Relaxed point defects in InLiMgTe3 (P1)

Each is one defect in a periodic cell, named by the atoms that it adds and removes. Nearby atoms may have rearranged, and its site needn't be the most stable one. Unless it was free, the lattice is the bulk crystal's, which may come from another functional.

Mg in place of one Li atom (In24Li23Mg25Te72, charge +1), relaxed in r2SCAN:
144
Lattice="-6.8662 11.8435 -7.464 -13.721 0.0072 7.462 6.8569 11.8349 14.9258" pbc="T T T"
Te -6.848 10.491 -4.602
In -6.96 13.189 -3.794
Mg -9.214 9.215 -3.69
Li -4.574 9.135 -3.641
Te -2.36 5.227 -0.857
Te -6.908 5.298 -0.871
Te -13.708 9.248 -0.876
Te -4.567 9.172 -0.893
Te -9.194 9.258 -0.873
Te -11.491 13.155 -0.894
Te -6.92 13.162 -0.886
In -6.824 10.434 0.021
Li -2.423 2.637 0.071
Mg -9.206 6.615 0.068
Li -4.571 6.573 0.077
Mg -16.073 10.487 0.059
Mg -2.343 10.492 0.067
Li -11.449 10.584 0.108
Mg -9.273 14.497 0.07
Mg -4.617 14.527 0.081
Te -2.364 2.619 2.834
Te -4.587 6.581 2.831
Te -11.433 10.543 2.839
Te -6.884 2.613 2.854
Te -13.765 6.556 2.857
Te -9.204 6.575 2.866
Te -0.037 6.554 2.851
Te -16.042 10.498 2.859
Te -6.851 10.483 2.87
Te -2.318 10.491 2.867
Te -13.742 14.461 2.871
Te -9.205 14.464 2.861
Te -4.594 14.489 2.869
Te -2.343 18.407 2.869
In -6.856 5.304 3.711
In -13.687 9.24 3.731
In 0.048 9.245 3.725
In -6.903 13.166 3.742
Li -4.575 1.298 3.815
Mg -16.098 5.214 3.83
Mg -2.366 5.22 3.775
Li -11.47 5.261 3.79
Li -4.565 9.14 3.83
Mg -9.22 9.211 3.803
Mg -16.055 13.122 3.756
Mg -2.318 13.123 3.763
Mg -9.246 17.108 3.849
Li -4.599 17.111 3.807
Li -11.464 13.11 3.851
Te -13.8 1.349 6.594
Te -9.19 1.332 6.583
Te -11.469 5.308 6.573
Te -6.897 5.316 6.578
Te -2.355 5.276 6.588
Te 2.253 5.297 6.567
Te -4.57 9.181 6.568
Te 0.008 9.241 6.591
Te -13.702 9.254 6.59
Te -9.179 9.265 6.603
Te -16.073 13.176 6.583
Te -11.472 13.158 6.556
Te -6.959 13.189 6.585
Te -2.357 13.176 6.585
Te -13.769 17.144 6.596
Te -9.227 17.07 6.602
Te -4.619 17.143 6.578
Te -0.045 17.138 6.592
Te -2.326 21.1 6.596
Mg -11.505 2.679 7.523
In -6.843 2.653 7.494
In -13.842 6.557 7.452
Mg -9.202 6.635 7.54
In -0.07 6.573 7.503
In -6.812 10.489 7.478
Mg -2.354 10.505 7.53
In 0.056 14.445 7.465
In -13.662 14.45 7.47
Li -9.296 14.486 7.542
Mg -4.648 14.518 7.538
Li -11.432 18.425 7.549
In -6.985 18.394 7.467
Mg -2.338 18.468 7.537
In 0.046 22.323 7.451
Li -4.603 6.611 7.557
Li -11.445 10.63 7.558
Li 2.282 10.618 7.558
Te -11.455 2.643 10.329
Te -9.199 6.572 10.335
Te -4.595 6.573 10.287
Te -0.037 6.555 10.339
Te -6.846 10.503 10.328
Te -2.321 10.488 10.327
Te 2.293 10.544 10.3
Te -11.429 10.559 10.3
Te -0.024 14.445 10.323
Te -13.744 14.461 10.321
Te -9.211 14.465 10.284
Te -4.605 14.471 10.328
Te -11.446 18.415 10.292
Te -6.913 18.387 10.32
Te -2.344 18.404 10.333
Te 2.269 18.407 10.297
Te -4.583 22.389 10.309
Li -11.467 5.268 11.245
In -6.857 5.319 11.214
In 0.044 9.263 11.209
Mg -2.333 13.125 11.219
In -6.959 13.202 11.201
In 0.006 17.138 11.196
In -13.71 17.158 11.201
In -6.832 21.075 11.19
Li -4.577 9.144 11.292
Mg -9.206 9.227 11.253
Mg 4.518 9.214 11.251
Li -11.429 13.149 11.31
Li 2.29 13.136 11.311
Mg -9.242 17.049 11.3
Li -4.612 17.096 11.252
Li -11.441 20.98 11.287
Te -4.568 9.162 14.033
Te -11.48 13.149 14.023
Te 2.25 13.148 14.029
Te -2.361 13.168 14.049
Te -4.625 17.14 14.033
Te -11.434 21.008 14.032
Te 0.018 9.245 14.063
Te -9.175 9.267 14.057
Te -6.956 13.185 14.058
Te -9.226 17.065 14.07
In -6.802 10.492 14.931
In 0.048 14.435 14.912
In -6.99 18.387 14.927
Mg -9.188 6.645 15.005
Mg -2.354 10.491 14.986
Li 2.28 10.621 15.023
Li -9.295 14.476 15.001
Mg -4.657 14.511 14.997
Li -11.431 18.419 15.01
Te -9.214 14.463 17.75
Te -6.845 10.497 17.789
Te -2.321 10.49 17.789
Te -4.609 14.476 17.794
Mg -2.339 13.126 18.666
In -6.964 13.193 18.652

In in place of one Mg atom (In25Li24Mg23Te72, charge +1), relaxed in r2SCAN:
144
Lattice="-6.8662 11.8435 -7.464 -13.721 0.0072 7.462 6.8569 11.8349 14.9258" pbc="T T T"
Te -6.863 10.509 -4.606
Mg -9.217 9.217 -3.672
In -6.899 13.178 -3.701
Li -4.581 9.144 -3.636
Te -2.375 5.217 -0.86
Te -6.909 5.301 -0.875
Te -4.569 9.162 -0.884
Te -13.703 9.251 -0.873
Te -9.183 9.264 -0.865
Te -11.484 13.153 -0.906
Te -6.945 13.184 -0.861
Li -2.416 2.637 0.032
Li -4.569 6.569 0.046
In -6.813 10.476 0.009
Mg -2.351 10.501 0.047
Mg -9.206 6.626 0.058
Mg -16.072 10.492 0.052
Li -11.448 10.622 0.092
Li -9.295 14.417 0.074
Mg -4.641 14.511 0.083
Te -6.879 2.596 2.845
Te -2.339 2.603 2.828
Te -4.6 6.579 2.839
Te -0.03 6.569 2.846
Te -11.432 10.551 2.834
Te -9.212 14.466 2.813
Te -13.766 6.558 2.856
Te -9.178 6.583 2.863
Te -16.048 10.5 2.857
Te -6.847 10.499 2.862
Te -2.335 10.503 2.855
Te -13.744 14.456 2.86
Te -4.612 14.482 2.869
Te -2.347 18.41 2.867
In -13.685 9.249 3.716
In -6.961 13.2 3.735
In -2.359 5.214 3.841
Li -11.463 5.267 3.784
In -6.89 5.255 3.765
Mg -9.209 9.234 3.791
In 0.022 9.294 3.754
Mg -16.047 13.129 3.755
Li -11.43 13.14 3.842
Mg -2.336 13.144 3.76
Mg -9.246 17.045 3.844
Li -4.61 17.105 3.792
Li -4.609 1.278 3.861
Li -4.57 9.186 3.853
Te -13.805 1.346 6.586
Te -9.214 1.333 6.579
Te -2.354 5.221 6.638
Te -11.473 5.306 6.577
Te -6.905 5.294 6.601
Te 2.253 5.295 6.567
Te -4.574 9.181 6.576
Te -13.705 9.259 6.586
Te -9.18 9.267 6.593
Te 0.004 9.261 6.604
Te -16.078 13.183 6.581
Te -11.478 13.155 6.555
Te -6.958 13.189 6.59
Te -2.36 13.178 6.585
Te -13.772 17.144 6.585
Te -9.226 17.071 6.604
Te -4.62 17.145 6.569
Te -0.049 17.141 6.588
Te -2.325 21.101 6.595
In -13.855 6.559 7.401
In 0.048 22.32 7.447
In -6.815 2.59 7.474
Mg -11.511 2.667 7.517
Mg -9.2 6.646 7.538
Li -4.611 6.614 7.545
In -0.069 6.58 7.481
In -6.819 10.501 7.475
Mg -2.368 10.516 7.542
Li -11.443 10.632 7.548
In 0.051 14.448 7.461
In -13.665 14.451 7.465
Li -9.297 14.484 7.535
Mg -4.656 14.52 7.533
Li -11.434 18.42 7.544
In -6.987 18.392 7.466
Mg -2.343 18.467 7.534
Li 2.286 10.627 7.56
Te -11.451 2.653 10.32
Te -0.055 6.548 10.318
Te -9.196 6.578 10.329
Te -4.578 6.566 10.282
Te -11.435 10.543 10.292
Te -6.849 10.504 10.328
Te -2.325 10.492 10.335
Te 2.289 10.543 10.301
Te -0.024 14.447 10.322
Te -13.75 14.461 10.318
Te -9.218 14.463 10.281
Te -4.609 14.478 10.326
Te -11.449 18.416 10.289
Te -6.912 18.392 10.32
Te -2.343 18.411 10.333
Te 2.269 18.415 10.299
Te -9.184 22.33 10.322
Te -4.574 22.388 10.296
In -6.846 5.309 11.199
Mg 4.516 9.215 11.249
In 0.04 9.252 11.201
Mg -2.338 13.132 11.215
In -6.963 13.205 11.195
In 0.005 17.142 11.188
In -13.714 17.159 11.195
In -6.825 21.081 11.194
Li -11.438 5.258 11.261
Li -4.58 9.136 11.289
Mg -9.2 9.226 11.257
Li -11.436 13.147 11.306
Li 2.288 13.133 11.312
Mg -9.243 17.049 11.296
Li -4.612 17.101 11.253
Li -11.441 20.979 11.286
Te -4.573 9.161 14.031
Te 2.251 13.146 14.036
Te -11.483 13.153 14.02
Te -2.365 13.166 14.047
Te -4.624 17.141 14.036
Te -11.433 21.001 14.033
Te 0.015 9.242 14.055
Te -9.179 9.268 14.058
Te -6.957 13.186 14.054
Te -9.226 17.062 14.067
In -6.805 10.493 14.925
In 0.041 14.437 14.899
In -6.994 18.391 14.922
Mg -9.186 6.644 15.002
Mg -2.356 10.485 14.982
Li 2.276 10.612 15.017
Li -9.296 14.476 15
Mg -4.66 14.513 14.993
Li -11.431 18.415 15.01
Te -6.844 10.495 17.786
Te -9.215 14.46 17.752
Te -4.607 14.478 17.792
In -6.96 13.19 18.645
Mg -2.344 13.116 18.673
Mg -9.243 17.049 18.741

Li in place of one Mg atom (In24Li25Mg23Te72, charge -1), relaxed in r2SCAN:
144
Lattice="-6.8662 11.8435 -7.464 -13.721 0.0072 7.462 6.8569 11.8349 14.9258" pbc="T T T"
Te -6.852 10.515 -4.609
Mg -9.193 9.239 -3.681
In -6.902 13.229 -3.748
Li -4.58 9.158 -3.649
Te -6.905 5.3 -0.867
Te -4.57 9.165 -0.894
Te -13.71 9.253 -0.867
Te -9.174 9.26 -0.87
Te -11.461 13.16 -0.895
Te -6.958 13.185 -0.865
Te -2.352 5.244 -0.845
Mg -16.083 10.546 0.036
In -6.805 10.499 -0.002
Li -2.388 2.626 0.071
Mg -9.199 6.631 0.076
Li -4.562 6.58 0.09
Mg -2.35 10.489 0.058
Li -11.441 10.63 0.089
Li -9.286 14.482 0.076
Mg -4.659 14.509 0.056
Te -2.335 2.611 2.836
Te -0.042 6.547 2.843
Te -4.584 6.57 2.84
Te -11.431 10.549 2.837
Te -13.752 14.445 2.844
Te -9.214 14.465 2.83
Te -6.887 2.613 2.869
Te -13.766 6.561 2.863
Te -9.197 6.57 2.867
Te -16.04 10.51 2.851
Te -6.847 10.495 2.864
Te -2.319 10.493 2.866
Te -4.608 14.478 2.862
Te -2.346 18.413 2.868
In 0.042 9.223 3.723
In -13.69 9.259 3.737
Mg -16.094 13.157 3.745
In -6.959 13.19 3.725
Mg -9.198 1.297 3.808
Mg -2.363 5.198 3.82
Li -11.468 5.26 3.82
In -6.849 5.308 3.756
Li -4.574 9.136 3.828
Mg -9.211 9.217 3.788
Li -11.443 13.143 3.844
Mg -2.336 13.127 3.75
Mg -9.242 17.054 3.829
Li -4.611 17.101 3.791
Li -4.559 1.303 3.853
Mg -16.09 5.207 3.853
Te -13.775 1.369 6.613
Te -9.253 1.351 6.599
Te -2.357 5.227 6.601
Te -11.466 5.29 6.567
Te -6.907 5.285 6.604
Te 2.249 5.304 6.577
Te -4.57 9.163 6.577
Te 0.016 9.247 6.589
Te -13.714 9.264 6.592
Te -9.176 9.267 6.597
Te -16.077 13.175 6.593
Te -11.469 13.162 6.566
Te -6.947 13.184 6.589
Te -2.357 13.172 6.585
Te -13.769 17.142 6.578
Te -9.224 17.074 6.602
Te -4.617 17.141 6.576
Te -0.045 17.139 6.594
Te -2.32 21.09 6.595
In -6.848 2.551 7.426
In -13.784 6.539 7.425
In 0.047 22.375 7.448
Li -11.509 2.696 7.547
Mg -9.235 6.611 7.51
Li -4.574 6.566 7.547
In -0.121 6.551 7.459
In -6.813 10.487 7.465
Mg -2.351 10.489 7.519
In -13.675 14.447 7.456
In 0.052 14.444 7.467
Li -9.285 14.484 7.537
Mg -4.654 14.513 7.533
Li -11.437 18.42 7.545
In -6.987 18.396 7.468
Mg -2.339 18.475 7.541
Li -11.449 10.627 7.554
Li 2.279 10.617 7.558
Te -11.452 2.651 10.309
Te -9.2 6.579 10.324
Te -4.588 6.572 10.299
Te -0.045 6.552 10.321
Te -6.848 10.501 10.327
Te -2.321 10.492 10.325
Te 2.289 10.549 10.304
Te -11.434 10.558 10.305
Te -0.024 14.45 10.325
Te -13.749 14.464 10.321
Te -9.211 14.468 10.287
Te -4.605 14.475 10.329
Te -11.446 18.419 10.295
Te -6.913 18.396 10.321
Te -2.342 18.411 10.339
Te 2.279 18.408 10.303
Te -4.579 22.385 10.299
Li -11.467 5.233 11.242
In -6.861 5.29 11.175
Mg -9.209 9.217 11.247
In 0.043 9.241 11.199
Mg -2.332 13.127 11.223
In -6.96 13.194 11.199
In -13.716 17.158 11.197
In 0.012 17.15 11.205
In -6.828 21.091 11.205
Li -4.578 9.137 11.293
Mg 4.519 9.22 11.26
Li -11.434 13.147 11.31
Li 2.301 13.144 11.316
Mg -9.238 17.054 11.302
Li -4.611 17.103 11.256
Li -11.443 20.989 11.304
Te -4.569 9.167 14.039
Te -11.476 13.154 14.026
Te -2.36 13.172 14.049
Te 2.25 13.154 14.033
Te -4.623 17.14 14.037
Te -11.443 21.008 14.046
Te 0.016 9.248 14.058
Te -9.173 9.266 14.058
Te -6.952 13.186 14.055
Te -9.222 17.064 14.068
In -6.807 10.493 14.947
In 0.054 14.439 14.941
In -6.99 18.399 14.938
Mg -9.193 6.631 14.994
Mg -2.353 10.496 14.995
Li 2.289 10.62 15.017
Li -9.29 14.48 15.01
Mg -4.655 14.514 15.015
Li -11.426 18.427 15.015
Te -9.204 14.464 17.748
Te -6.85 10.505 17.796
Te -2.32 10.496 17.791
Te -4.616 14.461 17.793
In -6.968 13.199 18.727

One Li vacancy (In24Li23Mg24Te72, charge -1), relaxed in r2SCAN:
143
Lattice="-6.8662 11.8435 -7.464 -13.721 0.0072 7.462 6.8569 11.8349 14.9258" pbc="T T T"
Te -6.846 10.504 -4.596
In -6.892 13.235 -3.761
Mg -9.197 9.236 -3.671
Li -4.573 9.147 -3.633
Te -6.903 5.303 -0.866
Te -4.568 9.162 -0.884
Te -13.705 9.26 -0.865
Te -9.169 9.268 -0.864
Te -11.482 13.16 -0.896
Te -6.942 13.193 -0.881
Te -2.348 5.233 -0.846
In -6.797 10.512 0.001
Mg -4.656 14.583 0.04
Li -2.417 2.645 0.097
Mg -9.194 6.64 0.08
Li -4.557 6.576 0.098
Mg -16.076 10.514 0.069
Mg -2.35 10.504 0.063
Li -11.436 10.634 0.102
Li -9.282 14.496 0.058
Te -2.329 2.622 2.845
Te -4.557 6.565 2.847
Te -11.431 10.548 2.848
Te -9.21 14.464 2.821
Te -6.883 2.621 2.871
Te 0.096 6.49 2.896
Te -13.768 6.573 2.864
Te -9.183 6.574 2.872
Te -16.043 10.519 2.868
Te -6.85 10.5 2.863
Te -2.311 10.485 2.863
Te -13.744 14.465 2.874
Te -4.602 14.479 2.855
Te -2.346 18.412 2.86
In 0.043 9.174 3.712
Mg -2.334 13.118 3.74
Mg -16.107 13.184 3.729
In -6.952 13.199 3.722
Mg -9.19 1.302 3.775
Mg -2.284 5.233 3.819
Li -11.463 5.273 3.798
In -6.828 5.32 3.762
Li -4.569 9.14 3.82
Mg -9.207 9.221 3.803
In -13.69 9.266 3.758
Mg -9.239 17.056 3.824
Li -4.61 17.099 3.79
Li -4.553 1.314 3.854
Mg -16.085 5.22 3.855
Li -11.434 13.147 3.851
Te 2.236 5.307 6.453
Te -9.218 1.346 6.598
Te -13.789 1.354 6.608
Te -2.346 5.244 6.599
Te -11.483 5.311 6.567
Te -6.913 5.311 6.613
Te -13.71 9.248 6.608
Te -9.183 9.246 6.608
Te -4.577 9.171 6.568
Te 0.007 9.233 6.584
Te -16.091 13.182 6.579
Te -11.476 13.154 6.569
Te -6.951 13.182 6.589
Te -2.36 13.169 6.58
Te -9.226 17.071 6.602
Te -4.615 17.141 6.58
Te -0.047 17.136 6.584
Te -13.774 17.152 6.575
Te -2.316 21.099 6.594
In -0.066 6.518 7.448
In -13.683 14.458 7.433
In -6.803 2.612 7.488
In -13.838 6.555 7.543
Li -4.557 6.577 7.546
In -6.819 10.485 7.47
Mg -2.344 10.479 7.511
Li 2.273 10.599 7.54
In 0.047 14.439 7.456
Li -9.291 14.479 7.536
Mg -4.656 14.507 7.531
Li -11.444 18.414 7.543
In -6.99 18.395 7.459
Mg -2.336 18.469 7.538
In 0.054 22.33 7.48
Mg -11.5 2.706 7.614
Mg -9.221 6.616 7.618
Li -11.447 10.625 7.575
Te -0.041 6.546 10.326
Te -4.581 6.572 10.297
Te -11.436 10.545 10.319
Te -6.859 10.486 10.33
Te -2.317 10.496 10.321
Te 2.288 10.546 10.298
Te -13.748 14.457 10.307
Te -9.215 14.465 10.29
Te -4.613 14.47 10.33
Te -0.027 14.451 10.321
Te -11.447 18.414 10.297
Te -6.911 18.397 10.318
Te -2.341 18.414 10.338
Te 2.279 18.406 10.301
Te -4.574 22.394 10.306
Te -11.462 2.775 10.386
Te -9.307 6.488 10.389
In -6.898 5.354 11.161
Mg -9.225 9.141 11.217
In 0.041 9.229 11.187
Mg 4.514 9.212 11.245
Mg -2.335 13.126 11.219
In -6.968 13.179 11.194
In -13.723 17.147 11.182
In 0.01 17.146 11.204
In -6.82 21.087 11.202
Li -4.575 9.137 11.288
Li -11.439 13.133 11.309
Li 2.292 13.135 11.314
Mg -9.237 17.05 11.298
Li -4.611 17.099 11.257
Li -11.44 20.983 11.289
Te -9.177 9.24 14.046
Te -4.563 9.167 14.04
Te -11.472 13.154 14.031
Te 2.25 13.151 14.033
Te -4.619 17.145 14.044
Te -11.431 21.01 14.035
Te 0.017 9.247 14.054
Te -6.95 13.175 14.055
Te -2.355 13.172 14.052
Te -9.217 17.066 14.069
In -6.822 10.471 14.926
In 0.055 14.443 14.941
In -6.989 18.401 14.939
Mg -9.251 6.584 14.968
Mg -2.348 10.493 14.99
Li 2.283 10.618 15.023
Li -9.285 14.477 15.008
Mg -4.656 14.51 14.999
Li -11.429 18.42 15.011
Te -6.848 10.502 17.79
Te -2.314 10.5 17.795
Te -9.205 14.468 17.759
Te -4.605 14.478 17.792
In -6.954 13.197 18.677

Mg in place of one In atom (In23Li24Mg25Te72, charge -1), relaxed in r2SCAN:
144
Lattice="-6.8662 11.8435 -7.464 -13.721 0.0072 7.462 6.8569 11.8349 14.9258" pbc="T T T"
Te -6.848 10.502 -4.596
Mg -9.207 9.226 -3.668
In -6.958 13.199 -3.72
Li -4.576 9.141 -3.627
Te -2.359 5.23 -0.857
Te -6.91 5.301 -0.869
Te -4.579 9.17 -0.885
Te -13.704 9.257 -0.866
Te -9.172 9.266 -0.866
Te -11.483 13.156 -0.898
Te -6.949 13.182 -0.865
In -6.809 10.495 0.046
Li -2.424 2.642 0.08
Mg -9.2 6.639 0.084
Li -4.57 6.58 0.086
Mg -16.072 10.506 0.065
Mg -2.357 10.49 0.072
Li -11.438 10.63 0.099
Li -9.29 14.47 0.088
Mg -4.653 14.515 0.086
Te -2.344 2.624 2.829
Te -4.585 6.566 2.828
Te -11.429 10.553 2.836
Te -9.203 14.461 2.827
Te -6.888 2.622 2.868
Te -13.769 6.567 2.863
Te -9.201 6.578 2.871
Te -0.047 6.553 2.861
Te -16.04 10.499 2.867
Te -6.853 10.506 2.884
Te -2.317 10.486 2.869
Te -13.744 14.458 2.864
Te -4.611 14.467 2.872
Te -2.341 18.41 2.872
In 0.05 9.248 3.743
In -13.67 9.259 3.746
Mg -16.094 5.22 3.837
Mg -2.374 5.216 3.846
Li -11.466 5.271 3.796
In -6.852 5.323 3.755
Mg -16.049 13.136 3.762
Mg -2.345 13.121 3.768
In -6.964 13.205 3.807
Mg -9.245 17.046 3.831
Li -4.611 17.091 3.794
Li -4.569 1.309 3.853
Li -4.566 9.126 3.886
Mg -9.215 9.223 3.853
Li -11.423 13.146 3.857
Te -13.807 1.348 6.595
Te -9.211 1.338 6.59
Te -2.345 5.202 6.614
Te -11.479 5.294 6.577
Te -6.902 5.319 6.608
Te 2.247 5.298 6.58
Te -4.598 9.188 6.576
Te -13.713 9.253 6.601
Te -9.172 9.265 6.603
Te 0.036 9.251 6.601
Te -16.079 13.178 6.59
Te -11.466 13.151 6.576
Te -6.939 13.163 6.613
Te -2.36 13.161 6.595
Te -13.771 17.14 6.588
Te -9.236 17.086 6.607
Te -4.612 17.148 6.579
Te -0.043 17.134 6.596
Te -2.32 21.1 6.599
In -6.802 2.626 7.468
Mg -11.509 2.678 7.538
In -13.838 6.557 7.467
Li -4.53 6.645 7.513
In -0.125 6.559 7.462
Mg -9.213 6.685 7.519
Mg -2.398 10.439 7.488
Mg -6.818 10.477 7.464
Li -11.404 10.587 7.536
In -13.662 14.445 7.463
In 0.039 14.427 7.454
Li -9.238 14.477 7.515
Mg -4.687 14.497 7.52
In -6.986 18.39 7.457
Mg -2.339 18.463 7.538
In 0.047 22.327 7.473
Li 2.286 10.625 7.56
Li -11.44 18.421 7.553
Te -11.458 2.638 10.333
Te -9.203 6.58 10.332
Te -4.578 6.58 10.291
Te -0.043 6.552 10.322
Te -11.425 10.547 10.298
Te -6.845 10.495 10.315
Te -2.324 10.489 10.315
Te 2.289 10.544 10.31
Te -0.028 14.444 10.322
Te -13.751 14.452 10.327
Te -9.195 14.47 10.285
Te -4.616 14.479 10.329
Te -11.447 18.414 10.304
Te -6.907 18.396 10.32
Te -2.344 18.412 10.337
Te 2.267 18.407 10.301
Te -4.575 22.394 10.307
In -6.849 5.323 11.186
Mg -9.164 9.248 11.244
In 0.028 9.245 11.193
In -6.96 13.142 11.181
Mg -2.352 13.123 11.201
In -13.715 17.144 11.2
In 0.002 17.135 11.202
In -6.823 21.082 11.199
Li -11.461 5.271 11.257
Li -4.612 9.162 11.295
Mg 4.516 9.216 11.25
Li -11.417 13.143 11.298
Li 2.286 13.135 11.313
Mg -9.233 17.041 11.295
Li -4.612 17.092 11.255
Li -11.443 20.983 11.291
Te -4.562 9.163 14.05
Te -11.47 13.162 14.022
Te -2.359 13.17 14.045
Te 2.244 13.153 14.032
Te -4.619 17.144 14.04
Te -11.433 21.009 14.039
Te 0.02 9.247 14.059
Te -9.178 9.261 14.066
Te -6.951 13.19 14.059
Te -9.222 17.071 14.07
In -6.807 10.497 14.914
In 0.044 14.44 14.935
In -6.986 18.397 14.933
Mg -9.194 6.631 14.998
Mg -2.347 10.491 14.986
Li 2.278 10.621 15.024
Li -9.284 14.479 15.002
Mg -4.66 14.509 14.994
Li -11.431 18.418 15.013
Te -6.846 10.5 17.787
Te -2.317 10.494 17.793
Te -9.212 14.467 17.756
Te -4.607 14.478 17.794
Mg -2.335 13.13 18.686
In -6.958 13.191 18.657
